Relaxed structures: Rb2PdF3Br

In Rb2PdF3Br, a fraction x of the F atoms was replaced by Cl. Every composition used one cell of 7 atoms with 3 of these sites, and the atoms and the lattice relaxed.

Rb2PdF3Br (Amm2), relaxed in LDA (SIESTA):
{"group": "Amm2", "cell": {"a": 3.732, "b": 9.971, "c": 7.559}, "sites": [["Br", "2b", 0.5, 0, 0.5995], ["F", "2b", 0.5, 0, 0.02], ["F", "4e", 0.5, 0.1958, 0.2737], ["Pd", "2b", 0.5, 0, 0.2848], ["Rb", "4d", 0, 0.2055, 0.9975]]}

Rb2PdClF2Br (Amm2), relaxed in PBEsol (our DFT code):
{"group": "Amm2", "cell": {"a": 3.991, "b": 10.695, "c": 8.157}, "sites": [["Br", "2b", 0.5, 0, 0.575], ["Cl", "2b", 0.5, 0, 0.9975], ["F", "4e", 0.5, 0.185, 0.2777], ["Pd", "2b", 0.5, 0, 0.2791], ["Rb", "4d", 0, 0.2416, 0.0198]]}

Rb2PdClF2Br (Amm2), relaxed in r2SCAN (our DFT code):
{"group": "Amm2", "cell": {"a": 4.0, "b": 10.825, "c": 8.229}, "sites": [["Br", "2b", 0.5, 0, 0.5754], ["Cl", "2b", 0.5, 0, 0.9977], ["F", "4e", 0.5, 0.1836, 0.2778], ["Pd", "2b", 0.5, 0, 0.2795], ["Rb", "4d", 0, 0.2415, 0.0193]]}

Rb2PdClF2Br (Amm2), relaxed in LDA (SIESTA):
{"group": "Amm2", "cell": {"a": 3.826, "b": 10.489, "c": 7.852}, "sites": [["Br", "2b", 0.5, 0, 0.5862], ["Cl", "2b", 0.5, 0, 0.9879], ["F", "4e", 0.5, 0.1879, 0.2772], ["Pd", "2b", 0.5, 0, 0.2793], ["Rb", "4d", 0, 0.2416, 0.0195]]}

Rb2PdCl2FBr (Amm2), relaxed in PBEsol (our DFT code):
{"group": "Amm2", "cell": {"a": 4.133, "b": 9.606, "c": 10.272}, "sites": [["Br", "2b", 0.5, 0, 0.5056], ["Cl", "4e", 0.5, 0.2384, 0.272], ["F", "2b", 0.5, 0, 0.0758], ["Pd", "2b", 0.5, 0, 0.274], ["Rb", "4d", 0, 0.2101, 0.0236]]}

Rb2PdCl2FBr (Amm2), relaxed in r2SCAN (our DFT code):
{"group": "Amm2", "cell": {"a": 4.14, "b": 9.677, "c": 10.442}, "sites": [["Br", "2b", 0.5, 0, 0.5042], ["Cl", "4e", 0.5, 0.2393, 0.2717], ["F", "2b", 0.5, 0, 0.0784], ["Pd", "2b", 0.5, 0, 0.2743], ["Rb", "4d", 0, 0.2079, 0.0232]]}

Rb2PdCl3Br (Amm2), relaxed in PBEsol (our DFT code):
{"group": "Amm2", "cell": {"a": 4.369, "b": 10.478, "c": 10.014}, "sites": [["Br", "2b", 0.5, 0, 0.5186], ["Cl", "2b", 0.5, 0, 0.0462], ["Cl", "4e", 0.5, 0.2191, 0.2767], ["Pd", "2b", 0.5, 0, 0.277], ["Rb", "4d", 0, 0.2402, 0.0257]]}

Rb2PdCl3Br (Amm2), relaxed in r2SCAN (our DFT code):
{"group": "Amm2", "cell": {"a": 4.38, "b": 10.646, "c": 10.146}, "sites": [["Br", "2b", 0.5, 0, 0.5182], ["Cl", "2b", 0.5, 0, 0.0467], ["Cl", "4e", 0.5, 0.2181, 0.2767], ["Pd", "2b", 0.5, 0, 0.2772], ["Rb", "4d", 0, 0.24, 0.0256]]}

Rb2PdCl3Br (Amm2), relaxed in LDA (SIESTA):
{"group": "Amm2", "cell": {"a": 4.253, "b": 10.15, "c": 9.615}, "sites": [["Br", "2b", 0.5, 0, 0.5288], ["Cl", "2b", 0.5, 0, 0.0372], ["Cl", "4e", 0.5, 0.2256, 0.2766], ["Pd", "2b", 0.5, 0, 0.2772], ["Rb", "4d", 0, 0.2399, 0.0251]]}
